Relaxed surfaces of AgZn2InTe4 (I-4)

Miller indices refer to the conventional cell with roughly a = 6.3 Å, c = 12.6 Å. A slab's termination, or an adsorbate's site, needn't be the most stable one. Unless it was free, the lattice is the bulk crystal's, which may come from another functional.

A (103) slab (6 Ag, 6 In, 24 Te and 12 Zn atoms), relaxed in r2SCAN with the first 18 atoms held:
48
Lattice="11.7749 0 0 3.3732 12.1449 0 0 0 24.8538" pbc="T T F"
Ag 6.715 1.405 10.685
Ag 8.402 7.478 10.685
Te 9.318 2.302 11.03
Te 11.005 8.375 11.03
Zn 10.916 0.239 11.556
Zn 12.603 6.311 11.556
Te 1.632 1.054 12.021
Te 3.319 7.127 12.021
Zn 5.028 5.144 12.427
Zn 6.715 11.217 12.427
Te 5.755 0.052 12.909
Te 7.442 6.124 12.909
In 9.229 3.978 13.298
In 10.916 10.05 13.298
Te 11.81 5.024 13.747
Te 13.497 11.096 13.747
Ag 1.655 2.811 14.169
Ag 3.342 8.883 14.169
Te 2.862 1.272 7.432
Te 4.323 7.057 7.454
Ag 0.656 0.026 8.061
Te 8.493 5.909 8.326
Te 10.137 12.048 8.253
Zn 5.988 5.53 8.637
Zn 7.654 11.609 8.665
Te 12.551 4.918 9.311
Zn 11.509 10.331 9.419
Zn 10.039 4.3 9.497
Te 14.119 10.741 9.478
In 4.194 8.545 9.701
In 2.459 2.722 9.811
Te 5.113 3.64 10.299
Te 6.769 9.726 10.267
Te 4.266 3.721 14.525
Te 5.986 9.77 14.534
Zn 6.004 1.675 15.055
Zn 7.557 7.536 15.152
Zn 10.259 0.937 15.373
Zn 12.203 6.893 15.448
Te 10.095 8.458 15.501
Te 8.389 2.68 15.658
In 6.06 12.041 16.114
In 4.524 5.909 16.226
Te 0.626 1.611 16.606
Te 2.468 7.682 16.676
Ag 9.491 10.661 16.801
Te 4.974 0.796 17.382
Te 6.829 6.592 17.426
